Relaxed structures: Fm-3m NaCl(100) on P4/nmm AgLaOS(001)

1 cell of NaCl(100) on 1 of AgLaOS(001), with [01-1] along [100]; the film is strained by +3.2% and +3.2% in the plane and −1.1% along its normal. The learned potential PET-MAD placed the film on the substrate, for up to three pairs of terminations. DFT then relaxed up to 6 Å on each side of the interface, with the rest of the substrate held and the rest of the film rigid, and the same atoms of each slab alone.

The interface (4 Ag, 7 Cl, 4 La, 7 Na, 4 O and 4 S atoms), relaxed in r2SCAN+rVV10:
30
Lattice="4.0521 0 0 0 4.0521 0 0 0 50.4" pbc="T T F"
Ag 0.002 4.048 7.228
S 4.042 2.021 8.431
La 2.024 4.052 10.081
O 2.026 2.026 11.297
O 4.051 4.051 11.271
La 0 2.026 12.527
S 2.026 0 14.062
Ag 0 0 15.8
Ag 2.026 2.026 15.8
S 0 2.026 17.538
La 2.026 0 19.073
O 2.029 2.025 20.316
O 4.05 4.051 20.292
La 0.012 2.025 21.535
S 1.887 4.045 23.185
Ag 2.309 2.019 24.386
Na 1.387 4.04 26.576
Cl 3.494 2.012 26.72
Na 3.452 2.007 29.445
Cl 1.432 4.033 29.397
Cl 3.461 2.003 32.176
Na 1.435 4.029 32.176
Na 3.461 2.003 34.921
Cl 1.435 4.029 34.921
Cl 3.461 2.003 37.666
Na 1.435 4.029 37.666
Na 3.473 2.008 40.433
Cl 1.434 4.027 40.402
Na 1.438 4.027 43.109
Cl 3.463 1.999 43.21

The strained slab of Fm-3m NaCl(100) alone (7 Cl and 7 Na atoms), relaxed in r2SCAN+rVV10:
14
Lattice="4.0521 0 0 0 4.0521 0 0 0 30.24" pbc="T T F"
Cl 3.476 1.98 6.83
Na 1.45 4.007 6.93
Na 3.475 1.981 9.61
Cl 1.448 4.008 9.641
Cl 3.475 1.984 12.376
Na 1.449 4.01 12.376
Na 3.475 1.984 15.121
Cl 1.449 4.01 15.121
Cl 3.475 1.984 17.866
Na 1.449 4.01 17.866
Na 3.487 1.989 20.633
Cl 1.448 4.007 20.602
Na 1.452 4.008 23.309
Cl 3.477 1.98 23.41
